Relaxed structures from a DFT study of a Si dangling bond (backed by three O) near the interface of SiO2 on the polar faces of 4H-SiC

They can include metastable forms and reference structures, such as a clean host or a free molecule. Learned potentials proposed many of the starting structures, and made any amorphous part.

A reaction's end (C91ClH8O63Si120, net moment 1 μB), relaxed in r2SCAN:
283
Lattice="11.0972 0 0 -0.4268 11.089 0 -0.8096 0.6209 25.9901" pbc="T T T"
C 4.059 4.628 0.502
C 4.93 1.628 0.64
C 3.167 7.622 0.619
C 7.957 1.037 0.728
C 0.967 5.298 0.718
C 6.154 6.859 0.691
C 8.273 9.023 0.692
C 2.314 10.557 0.749
C 10.847 0.109 0.753
C 1.883 2.379 0.751
C 10.009 3.048 0.775
C 7.03 3.886 0.77
C 9.179 6.064 0.808
C 0.18 8.286 0.793
C 5.3 9.812 0.774
Si 3.624 2.893 1.227
Si 2.751 5.849 1.161
Si 6.593 2.171 1.341
Si 5.735 5.126 1.288
Si 7.849 7.318 1.344
Si 4.874 8.081 1.324
Si 1.892 8.815 1.333
Si 7.03 10.318 1.261
Si 1.456 0.658 1.37
Si 0.602 3.575 1.373
Si 8.734 4.314 1.382
Si -0.228 6.582 1.427
Si 9.98 9.496 1.367
Si 4.03 11.038 1.354
Si 9.63 1.362 1.485
C 2.748 5.84 3.117
C 6.592 2.149 3.228
C 3.618 2.895 3.156
C 5.726 5.109 3.188
C 7.873 7.317 3.227
C 4.876 8.069 3.209
C 1.903 8.803 3.223
C 9.997 9.519 3.25
C 7.031 10.309 3.183
C 4.032 11.033 3.234
C 1.466 0.666 3.251
C 9.599 1.385 3.321
C 0.616 3.607 3.253
C 8.733 4.354 3.255
C -0.224 6.569 3.281
Si 3.182 1.176 3.849
Si 5.307 3.385 3.836
Si 2.338 4.123 3.813
Si 7.436 5.592 3.848
Si 4.446 6.339 3.816
Si 1.495 7.07 3.843
Si 6.589 8.569 3.829
Si 6.169 0.427 3.853
Si 0.208 1.893 3.912
Si 8.296 2.63 3.883
Si 10.443 4.842 3.884
Si 9.579 7.802 3.881
Si 3.604 9.304 3.858
Si 0.617 10.024 3.872
Si 8.724 10.749 3.89
C 6.168 0.416 5.747
C 5.311 3.38 5.738
C 2.341 4.125 5.727
C 7.44 5.595 5.74
C 4.452 6.342 5.722
C 1.492 7.072 5.741
C 6.588 8.565 5.73
C 3.183 1.172 5.753
C 0.199 1.897 5.788
C 8.295 2.631 5.764
C 10.441 4.848 5.764
C 9.583 7.807 5.764
C 3.606 9.303 5.753
C 0.62 10.029 5.768
C 8.722 10.754 5.772
Si 1.48 0.668 6.398
Si 9.577 1.395 6.382
Si 6.584 2.137 6.374
Si 3.611 2.893 6.382
Si 0.638 3.628 6.377
Si 8.726 4.361 6.369
Si 5.728 5.111 6.357
Si 2.761 5.843 6.377
Si -0.218 6.578 6.367
Si 7.863 7.327 6.359
Si 4.883 8.066 6.367
Si 1.906 8.797 6.384
Si 10.009 9.531 6.394
Si 7.014 10.277 6.391
Si 4.036 11.026 6.386
C 8.73 4.36 8.247
C 5.726 5.114 8.242
C -0.213 6.584 8.244
C 7.861 7.335 8.236
C 1.479 0.673 8.289
C 9.576 1.394 8.255
C 6.581 2.13 8.258
C 3.613 2.889 8.283
C 0.644 3.631 8.256
C 2.759 5.844 8.277
C 4.886 8.066 8.263
C 1.907 8.799 8.276
C 10.01 9.538 8.279
C 7.014 10.282 8.284
C 4.034 11.023 8.284
Si 6.992 3.861 8.839
Si 9.162 6.117 8.828
Si 7.873 0.921 8.915
Si 4.882 1.655 8.938
Si 1.91 2.404 8.924
Si 10.039 3.11 8.851
Si 4.033 4.611 8.918
Si 1.053 5.349 8.911
Si 6.163 6.834 8.889
Si 3.188 7.568 8.916
Si 0.197 8.303 8.899
Si 8.296 9.049 8.903
Si 5.308 9.786 8.921
Si 2.331 10.526 8.914
Si -0.664 11.269 8.907
C 10.051 3.1 10.713
C 6.984 3.854 10.691
C 9.161 6.124 10.678
C 7.877 0.927 10.827
C 1.908 2.414 10.832
C 4.038 4.614 10.828
C 1.052 5.347 10.822
C 6.166 6.834 10.788
C 3.193 7.571 10.824
C 0.192 8.299 10.79
C 8.295 9.05 10.799
C 5.309 9.788 10.827
C 2.326 10.528 10.803
C -0.668 11.279 10.799
C 4.879 1.656 10.87
Si 8.732 4.359 11.109
Si 1.472 0.68 11.413
Si 5.771 5.097 11.398
Si -0.257 6.566 11.401
Si 7.881 7.304 11.394
Si 1.894 8.803 11.42
Si 10.013 9.548 11.399
Si 7.019 10.284 11.445
Si 9.587 1.431 11.455
Si 6.605 2.169 11.455
Si 3.601 2.907 11.507
Si 0.604 3.626 11.46
Si 2.764 5.848 11.463
Si 4.902 8.064 11.47
Si 4.021 11.002 11.48
C 8.738 4.345 12.833
C 1.478 0.683 13.27
C 5.815 5.087 13.281
C -0.284 6.539 13.304
C 7.901 7.277 13.293
C 1.875 8.801 13.292
C 10.016 9.565 13.268
C 7.02 10.286 13.336
C 9.585 1.459 13.434
C 6.62 2.183 13.39
C 0.564 3.631 13.415
C 2.783 5.864 13.372
C 4.92 8.059 13.417
C 4.019 10.985 13.402
C 3.584 2.928 13.477
Si 7.637 5.445 13.809
Si 8.357 2.885 13.89
Si 10.196 4.799 13.86
Si 4.554 6.303 13.939
Si 1.42 7.08 13.907
Si 9.598 7.821 13.852
Si 0.617 10.05 13.89
Si 8.73 10.785 13.934
Si 6.167 0.434 13.969
Si 3.164 1.151 13.969
Si 0.227 1.879 13.998
Si 5.352 3.419 13.978
Si 6.665 8.534 13.977
Si 3.552 9.221 14.031
Si 2.241 4.202 14.058
C 8.721 4.414 15.158
H 1.26 7.157 15.355
O 9.548 7.955 15.483
O 0.667 10.217 15.538
O 6.045 0.45 15.585
O 2.962 1.027 15.601
O 5.533 3.634 15.613
O 4.791 6.163 15.573
O 7.002 8.576 15.611
O 3.3 8.944 15.641
O 8.742 10.534 15.568
O 0.434 1.666 15.661
O 1.966 4.493 15.674
Si 8.505 9.022 16.138
Si 1.534 0.547 16.227
H 8.703 4.452 16.244
Si 5.17 4.911 16.543
Si 6.225 0.774 17.143
H 10.395 1.719 17.072
Si 2.387 5.126 17.118
O 2.469 6.743 17.114
Si 3.087 8.251 17.107
O 7.441 1.827 17.297
O 3.859 4.527 17.403
O 6.228 5.302 17.706
O 4.572 8.242 17.724
O 8.806 8.973 17.701
O 4.886 1.468 17.756
O 1.229 11.504 17.827
O 10.004 1.492 17.929
O 6.122 10.445 17.865
O 2.096 9.103 18.065
Si 8.613 2.148 18.365
O 1.489 4.573 18.35
O 8.763 3.77 18.493
Si 5.603 9.097 18.609
O 8.945 6.479 18.677
Si 8.415 7.997 18.924
Si 1.48 10.322 18.938
O 6.808 8.1 19.006
Si 4.532 2.212 19.156
H 0.467 7.14 19.168
O 2.966 2.579 19.277
Si 5.913 5.017 19.298
O 5.452 3.492 19.44
Si 8.74 5.069 19.461
O 0.061 10.028 19.643
Si 1.842 3.664 19.666
O 8.15 1.45 19.754
O 4.867 9.576 19.951
O 7.273 5.181 20.14
Cl 4.576 6.275 20.137
O 0.484 2.948 20.194
O 2.504 10.658 20.168
O 4.952 1.169 20.307
O 9.062 8.574 20.274
O 9.832 4.87 20.625
Si 4.057 10.759 20.666
Si -1.002 9.691 20.812
O 2.365 4.559 20.93
Si 8.647 1.154 21.26
Si -0.541 3.58 21.298
O 9.245 10.982 21.297
O 9.471 2.477 21.723
O 1.044 6.665 21.773
O -0.217 9.022 22.064
O 7.329 0.907 22.187
Si 1.61 5.204 22.21
O 4.512 10.641 22.217
O 0.356 4.187 22.526
Si 0.193 7.631 22.756
Si 5.61 11.504 23.058
O 9.954 6.804 23.2
O 2.498 5.471 23.537
O 5.207 1.551 23.82
O 1.141 7.915 24.044
O 8.819 4.463 24.095
O 4.132 3.696 24.226
O 9.757 2.032 24.309
O 5.065 5.991 24.303
O 3.933 8.188 24.261
O 6.674 8.241 24.271
O 2.382 10.118 24.326
O 8.706 10.373 24.325
O 6.158 10.647 24.301
O -0.005 11.24 24.323
O 2.615 1.589 24.363
Si 9.581 5.879 24.466
Si 3.675 5.165 24.61
Si 4.075 2.198 24.745
Si 5.315 7.512 24.812
Si 2.439 8.563 24.76
Si 7.314 9.665 24.829
Si 1.494 11.322 24.896
Si 9.627 11.626 24.879
Si 8.791 3.123 25.038
O 7.437 2.142 25.318
O -0.101 5.663 25.278
O 8.543 6.767 25.35
H 0.992 3.012 25.646
H 6.251 4.495 25.665
H -0.649 8.859 25.688
H 4.458 10.444 25.672

A reaction's end (C91ClH8O63Si120, net moment 1 μB), relaxed in r2SCAN:
283
Lattice="11.0972 0 0 -0.4268 11.089 0 -0.8096 0.6209 25.9901" pbc="T T T"
C 4.058 4.627 0.506
C 4.93 1.627 0.64
C 3.168 7.621 0.624
C 7.956 1.038 0.729
C 0.967 5.298 0.722
C 6.155 6.859 0.708
C 8.273 9.023 0.698
C 10.847 0.108 0.755
C 1.882 2.378 0.753
C 10.009 3.047 0.776
C 7.029 3.886 0.774
C 9.179 6.063 0.812
C 0.18 8.285 0.796
C 5.301 9.811 0.778
C 2.314 10.557 0.751
Si 3.623 2.892 1.23
Si 2.75 5.847 1.165
Si 6.592 2.171 1.343
Si 5.734 5.123 1.294
Si 4.874 8.083 1.333
Si 1.892 8.815 1.337
Si 7.03 10.318 1.265
Si 1.455 0.658 1.372
Si 0.601 3.575 1.375
Si 8.734 4.313 1.385
Si -0.228 6.582 1.43
Si 7.852 7.318 1.353
Si 9.981 9.496 1.371
Si 4.03 11.038 1.356
Si 9.63 1.361 1.486
C 2.748 5.841 3.12
C 6.591 2.148 3.23
C 3.617 2.894 3.158
C 5.726 5.109 3.193
C 7.874 7.317 3.233
C 4.875 8.07 3.214
C 1.902 8.803 3.226
C 7.032 10.309 3.186
C 4.032 11.033 3.236
C 1.466 0.666 3.253
C 9.599 1.386 3.322
C 0.616 3.607 3.255
C 8.733 4.354 3.258
C -0.224 6.57 3.283
C 9.998 9.519 3.253
Si 5.307 3.384 3.839
Si 2.338 4.123 3.816
Si 4.446 6.338 3.82
Si 1.494 7.07 3.846
Si 6.589 8.57 3.833
Si 6.168 0.427 3.856
Si 3.182 1.176 3.852
Si 0.207 1.893 3.914
Si 8.296 2.63 3.885
Si 10.443 4.842 3.886
Si 7.436 5.592 3.852
Si 9.58 7.803 3.885
Si 3.604 9.305 3.861
Si 0.616 10.025 3.875
Si 8.724 10.749 3.892
C 6.168 0.417 5.749
C 5.311 3.38 5.74
C 2.341 4.125 5.729
C 7.441 5.595 5.743
C 4.452 6.343 5.725
C 1.492 7.073 5.743
C 6.588 8.566 5.733
C 3.182 1.172 5.755
C 0.199 1.897 5.789
C 8.295 2.631 5.766
C 10.442 4.849 5.766
C 9.584 7.808 5.767
C 3.605 9.304 5.756
C 0.62 10.03 5.77
C 8.723 10.755 5.774
Si 1.48 0.669 6.4
Si 9.577 1.396 6.384
Si 6.584 2.138 6.375
Si 3.611 2.893 6.383
Si 0.638 3.629 6.378
Si 8.727 4.361 6.371
Si 5.728 5.111 6.359
Si 2.761 5.844 6.379
Si -0.217 6.579 6.37
Si 7.863 7.328 6.361
Si 4.883 8.067 6.369
Si 1.906 8.799 6.387
Si 10.009 9.532 6.397
Si 7.014 10.278 6.393
Si 4.035 11.027 6.387
C 8.731 4.361 8.248
C 5.726 5.115 8.242
C -0.213 6.585 8.246
C 7.862 7.336 8.237
C 1.478 0.674 8.29
C 9.576 1.395 8.257
C 6.581 2.131 8.258
C 3.612 2.889 8.283
C 0.643 3.632 8.257
C 2.758 5.845 8.278
C 4.886 8.068 8.264
C 1.906 8.801 8.278
C 10.01 9.539 8.281
C 7.014 10.284 8.285
C 4.034 11.024 8.284
Si 6.992 3.863 8.838
Si 9.162 6.118 8.829
Si 7.874 0.922 8.916
Si 4.882 1.656 8.938
Si 1.909 2.405 8.925
Si 10.039 3.111 8.852
Si 4.033 4.613 8.917
Si 1.052 5.35 8.912
Si 6.163 6.835 8.889
Si 3.187 7.57 8.917
Si 0.197 8.305 8.903
Si 8.296 9.05 8.905
Si 5.308 9.788 8.921
Si 2.33 10.527 8.916
Si -0.665 11.271 8.91
C 10.051 3.101 10.715
C 6.985 3.856 10.688
C 9.162 6.126 10.678
C 7.878 0.929 10.827
C 1.906 2.415 10.832
C 4.037 4.615 10.825
C 1.051 5.349 10.822
C 6.166 6.836 10.787
C 3.192 7.574 10.823
C 0.193 8.302 10.795
C 8.295 9.052 10.801
C 5.309 9.791 10.826
C 2.326 10.53 10.804
C -0.668 11.281 10.802
C 4.879 1.657 10.866
Si 8.732 4.361 11.109
Si 1.472 0.682 11.416
Si 5.771 5.099 11.393
Si -0.258 6.567 11.404
Si 7.881 7.305 11.394
Si 1.896 8.806 11.425
Si 10.013 9.55 11.404
Si 7.019 10.286 11.447
Si 9.586 1.432 11.458
Si 6.606 2.172 11.451
Si 3.6 2.907 11.502
Si 0.604 3.628 11.463
Si 2.764 5.85 11.459
Si 4.901 8.067 11.467
Si 4.02 11.005 11.48
C 8.739 4.347 12.833
C 1.476 0.685 13.274
C 5.815 5.088 13.274
C -0.285 6.541 13.306
C 7.901 7.278 13.29
C 1.878 8.804 13.302
C 10.016 9.567 13.274
C 7.018 10.289 13.338
C 9.584 1.46 13.439
C 6.619 2.187 13.38
C 0.566 3.634 13.419
C 2.783 5.867 13.365
C 4.92 8.064 13.409
C 4.017 10.989 13.4
C 3.582 2.927 13.464
Si 7.635 5.446 13.808
Si 8.354 2.887 13.89
Si 10.194 4.801 13.863
Si 4.554 6.308 13.925
Si 1.421 7.08 13.906
Si 9.596 7.823 13.857
Si 0.618 10.053 13.897
Si 8.728 10.786 13.941
Si 6.164 0.443 13.963
Si 3.163 1.155 13.969
Si 0.225 1.882 14.003
Si 5.345 3.419 13.964
Si 6.663 8.533 13.973
Si 3.559 9.226 14.037
Si 2.249 4.204 14.052
C 8.716 4.415 15.159
H 1.261 7.154 15.353
O 9.541 7.957 15.487
O 0.675 10.223 15.544
O 6.021 0.493 15.575
O 2.961 1.041 15.604
O 5.497 3.626 15.599
O 4.797 6.178 15.555
O 6.994 8.565 15.605
O 8.732 10.53 15.574
O 0.43 1.669 15.665
O 2.006 4.491 15.671
O 3.34 8.961 15.658
Si 8.49 9.018 16.144
Si 1.535 0.557 16.233
H 8.694 4.455 16.245
Si 5.195 4.927 16.516
Si 6.244 0.745 17.14
H 10.389 1.741 17.099
Si 2.41 5.154 17.105
O 2.462 6.769 17.095
Si 3.093 8.266 17.12
O 7.435 1.822 17.305
O 3.894 4.595 17.419
O 6.314 5.291 17.621
O 8.785 8.959 17.707
O 6.201 10.378 17.749
O 1.652 0.428 17.834
O 4.904 1.349 17.845
O 4.55 8.219 17.805
O 9.995 1.51 17.952
O 2.087 9.116 18.062
O 1.5 4.615 18.33
Si 8.595 2.156 18.383
O 8.737 3.774 18.526
Si 5.632 9.111 18.591
O 8.96 6.481 18.696
Si 8.408 7.989 18.94
Si 1.485 10.334 18.941
O 6.796 8.083 19.041
Si 4.552 2.226 19.171
O 2.991 2.633 19.228
Si 5.891 5.049 19.223
O 5.533 3.473 19.351
Si 8.708 5.08 19.486
Si 1.874 3.714 19.641
O 0.075 10.028 19.658
O 8.135 1.441 19.766
O 4.958 9.77 19.881
O 7.229 5.234 20.131
O 0.517 3.001 20.171
O 2.523 10.667 20.164
O 9.068 8.578 20.278
O 4.881 1.283 20.436
O 9.8 4.873 20.652
Si 4.066 10.829 20.67
Si -0.997 9.692 20.819
O 2.429 4.629 20.886
Si 8.659 1.158 21.265
Si -0.52 3.596 21.284
Cl 4.337 7.128 21.277
O 9.247 10.98 21.303
O 9.514 2.468 21.708
O 1.033 6.677 21.76
H 4.356 8.122 22.098
O -0.219 9.029 22.078
O 7.345 0.918 22.204
Si 1.649 5.233 22.181
O 4.541 10.607 22.213
O 0.407 4.196 22.492
Si 0.193 7.633 22.757
Si 5.622 11.502 23.061
O 9.955 6.808 23.208
O 2.501 5.475 23.538
O 5.196 1.538 23.814
O 1.153 7.909 24.042
O 8.826 4.462 24.094
O 4.137 3.696 24.227
O 9.752 2.029 24.309
O 5.065 5.992 24.329
O 3.948 8.207 24.28
O 6.673 8.239 24.28
O 2.381 10.118 24.328
O 8.709 10.368 24.33
O 6.162 10.645 24.306
O -0.005 11.241 24.325
O 2.612 1.591 24.365
Si 9.582 5.879 24.469
Si 3.672 5.162 24.614
Si 4.074 2.197 24.744
Si 5.323 7.508 24.838
Si 2.438 8.565 24.77
Si 7.318 9.663 24.836
Si 1.493 11.323 24.899
Si 9.627 11.625 24.881
Si 8.789 3.122 25.038
O 7.433 2.144 25.319
O -0.101 5.665 25.282
O 8.54 6.763 25.354
H 0.993 3.012 25.647
H 6.25 4.495 25.67
H -0.649 8.859 25.69
H 4.458 10.443 25.675

A reaction's end (C91ClH8O63Si120, net moment 1 μB), relaxed in r2SCAN:
283
Lattice="11.0972 0 0 -0.4268 11.089 0 -0.8096 0.6209 25.9901" pbc="T T T"
C 4.058 4.631 0.503
C 4.929 1.63 0.641
C 3.166 7.623 0.62
C 7.956 1.039 0.73
C 0.966 5.299 0.719
C 6.154 6.86 0.694
C 8.272 9.025 0.694
C 2.314 10.558 0.749
C 10.847 0.11 0.755
C 1.882 2.38 0.752
C 10.009 3.049 0.777
C 7.029 3.888 0.771
C 9.178 6.065 0.811
C 0.179 8.287 0.795
C 5.3 9.813 0.775
Si 3.623 2.895 1.228
Si 2.749 5.851 1.162
Si 6.592 2.173 1.342
Si 5.735 5.128 1.289
Si 7.849 7.32 1.347
Si 4.873 8.082 1.325
Si 1.892 8.816 1.335
Si 7.029 10.319 1.263
Si 1.455 0.66 1.371
Si 0.601 3.577 1.375
Si 8.733 4.316 1.384
Si -0.229 6.584 1.428
Si 9.979 9.498 1.369
Si 4.03 11.04 1.354
Si 9.629 1.363 1.487
C 2.747 5.842 3.119
C 6.591 2.15 3.23
C 3.617 2.897 3.157
C 5.726 5.111 3.19
C 7.872 7.319 3.229
C 4.875 8.071 3.21
C 1.902 8.804 3.224
C 7.031 10.311 3.184
C 4.032 11.035 3.234
C 1.465 0.667 3.252
C 9.599 1.387 3.323
C 0.616 3.608 3.255
C 8.733 4.355 3.257
C -0.224 6.571 3.282
C 9.997 9.52 3.252
Si 5.307 3.386 3.837
Si 2.338 4.125 3.815
Si 7.435 5.594 3.85
Si 4.446 6.34 3.818
Si 1.494 7.071 3.845
Si 6.588 8.571 3.831
Si 6.168 0.428 3.855
Si 3.182 1.177 3.85
Si 0.207 1.895 3.913
Si 8.296 2.632 3.884
Si 10.443 4.843 3.886
Si 9.579 7.804 3.882
Si 3.604 9.306 3.859
Si 0.616 10.026 3.873
Si 8.723 10.75 3.891
C 6.168 0.418 5.749
C 5.311 3.382 5.739
C 2.341 4.126 5.729
C 7.44 5.596 5.742
C 4.452 6.344 5.724
C 1.492 7.074 5.742
C 6.588 8.566 5.732
C 3.182 1.174 5.755
C 0.199 1.898 5.789
C 8.295 2.632 5.766
C 10.441 4.85 5.765
C 9.583 7.808 5.766
C 3.606 9.305 5.755
C 0.62 10.03 5.769
C 8.722 10.756 5.774
Si 1.48 0.67 6.4
Si 9.577 1.397 6.383
Si 6.584 2.139 6.375
Si 3.611 2.894 6.383
Si 0.638 3.63 6.378
Si 8.726 4.362 6.37
Si 5.728 5.112 6.359
Si 2.761 5.845 6.379
Si -0.218 6.579 6.369
Si 7.863 7.329 6.36
Si 4.883 8.068 6.368
Si 1.906 8.799 6.386
Si 10.009 9.533 6.395
Si 7.013 10.279 6.392
Si 4.035 11.027 6.387
C 8.73 4.362 8.248
C 5.726 5.116 8.244
C -0.213 6.585 8.246
C 7.861 7.336 8.237
C 1.479 0.675 8.29
C 9.576 1.396 8.257
C 6.581 2.131 8.259
C 3.613 2.89 8.284
C 0.644 3.632 8.258
C 2.759 5.846 8.279
C 4.886 8.068 8.265
C 1.907 8.801 8.278
C 10.011 9.54 8.28
C 7.014 10.284 8.285
C 4.034 11.025 8.285
Si 6.992 3.863 8.84
Si 9.162 6.119 8.829
Si 7.874 0.922 8.916
Si 4.882 1.657 8.94
Si 1.91 2.406 8.926
Si 10.039 3.111 8.852
Si 4.033 4.613 8.92
Si 1.053 5.351 8.912
Si 6.164 6.836 8.891
Si 3.189 7.57 8.918
Si 0.197 8.305 8.901
Si 8.296 9.051 8.904
Si 5.308 9.788 8.922
Si 2.331 10.527 8.915
Si -0.664 11.271 8.908
C 10.051 3.102 10.714
C 6.985 3.855 10.692
C 9.162 6.126 10.679
C 7.878 0.929 10.828
C 1.909 2.416 10.834
C 4.038 4.616 10.83
C 1.053 5.349 10.823
C 6.166 6.835 10.79
C 3.193 7.573 10.826
C 0.193 8.301 10.791
C 8.295 9.052 10.8
C 5.31 9.789 10.829
C 2.327 10.53 10.804
C -0.667 11.281 10.801
C 4.88 1.657 10.871
Si 8.732 4.361 11.11
Si 1.473 0.681 11.414
Si 5.771 5.099 11.399
Si -0.256 6.567 11.403
Si 7.882 7.306 11.396
Si 1.895 8.805 11.421
Si 10.014 9.549 11.4
Si 7.02 10.286 11.447
Si 9.588 1.433 11.456
Si 6.606 2.171 11.456
Si 3.602 2.908 11.509
Si 0.604 3.628 11.462
Si 2.765 5.85 11.464
Si 4.902 8.066 11.471
Si 4.021 11.004 11.482
C 8.739 4.347 12.834
C 1.478 0.684 13.272
C 5.816 5.088 13.282
C -0.283 6.54 13.306
C 7.902 7.279 13.294
C 1.876 8.802 13.294
C 10.017 9.566 13.269
C 7.021 10.288 13.337
C 9.586 1.461 13.435
C 6.621 2.185 13.39
C 0.565 3.633 13.417
C 2.784 5.866 13.374
C 4.921 8.061 13.419
C 4.02 10.987 13.404
C 3.585 2.93 13.479
Si 7.638 5.446 13.81
Si 8.357 2.887 13.891
Si 10.197 4.801 13.862
Si 4.555 6.305 13.94
Si 1.421 7.081 13.909
Si 9.599 7.822 13.853
Si 0.618 10.051 13.891
Si 8.731 10.787 13.935
Si 6.168 0.437 13.97
Si 3.165 1.153 13.971
Si 0.227 1.881 13.999
Si 5.353 3.421 13.979
Si 6.666 8.536 13.979
Si 3.553 9.223 14.034
Si 2.243 4.204 14.061
C 8.721 4.415 15.159
H 1.261 7.157 15.357
O 9.55 7.957 15.484
O 0.668 10.217 15.539
O 6.046 0.456 15.586
O 2.962 1.029 15.603
O 5.533 3.636 15.614
O 4.793 6.166 15.574
O 7.005 8.578 15.613
O 3.301 8.946 15.644
O 8.744 10.537 15.569
O 0.434 1.666 15.662
O 1.97 4.495 15.677
Si 8.507 9.025 16.139
Si 1.534 0.548 16.227
H 8.704 4.454 16.245
Si 5.172 4.914 16.543
Si 6.233 0.775 17.144
H 10.398 1.719 17.077
Si 2.39 5.128 17.121
O 2.471 6.745 17.118
Si 3.088 8.253 17.111
O 7.447 1.83 17.297
O 3.864 4.531 17.406
O 6.235 5.306 17.702
O 4.573 8.251 17.73
O 8.813 8.976 17.701
O 4.894 1.462 17.765
O 1.227 11.504 17.827
O 10.009 1.494 17.935
O 6.138 10.443 17.857
O 2.092 9.098 18.07
Si 8.617 2.152 18.367
O 1.492 4.579 18.355
O 8.77 3.774 18.492
Si 5.613 9.101 18.607
O 8.968 6.484 18.681
Si 8.423 7.998 18.924
Si 1.483 10.324 18.938
O 6.815 8.098 19.001
Si 4.541 2.215 19.161
O 2.976 2.587 19.278
Si 5.924 5.02 19.295
O 5.466 3.494 19.436
Si 8.753 5.073 19.46
Si 1.849 3.667 19.668
O 0.071 10.021 19.651
O 8.151 1.456 19.755
O 4.889 9.594 19.95
O 7.285 5.189 20.135
Cl 4.586 6.274 20.137
O 0.493 2.947 20.196
O 2.515 10.675 20.156
O 4.959 1.18 20.32
O 9.068 8.575 20.274
O 9.841 4.868 20.626
Si 4.064 10.766 20.669
Si -0.998 9.692 20.815
O 2.369 4.563 20.933
Si 8.649 1.157 21.26
Si -0.534 3.577 21.299
O 9.247 10.985 21.295
H 3.026 8.359 21.642
O 9.477 2.476 21.724
O 1.023 6.657 21.766
O -0.22 9.024 22.072
O 7.335 0.911 22.191
Si 1.609 5.205 22.211
O 4.517 10.648 22.221
O 0.361 4.181 22.53
Si 0.188 7.63 22.757
Si 5.615 11.511 23.062
O 9.948 6.806 23.204
O 2.498 5.483 23.534
O 5.211 1.56 23.822
O 1.14 7.908 24.044
O 8.816 4.464 24.097
O 4.121 3.699 24.224
O 9.756 2.034 24.311
O 5.065 5.992 24.304
O 3.934 8.19 24.269
O 6.673 8.244 24.273
O 2.377 10.115 24.325
O 8.706 10.375 24.327
O 6.16 10.652 24.305
O -0.006 11.243 24.324
O 2.617 1.586 24.362
Si 9.577 5.88 24.469
Si 3.672 5.169 24.61
Si 4.074 2.201 24.745
Si 5.317 7.512 24.815
Si 2.436 8.561 24.76
Si 7.314 9.667 24.831
Si 1.494 11.321 24.897
Si 9.627 11.628 24.88
Si 8.789 3.124 25.04
O 7.436 2.143 25.32
O -0.105 5.665 25.279
O 8.538 6.767 25.353
H 0.992 3.013 25.646
H 6.25 4.497 25.667
H -0.65 8.861 25.689
H 4.457 10.445 25.673
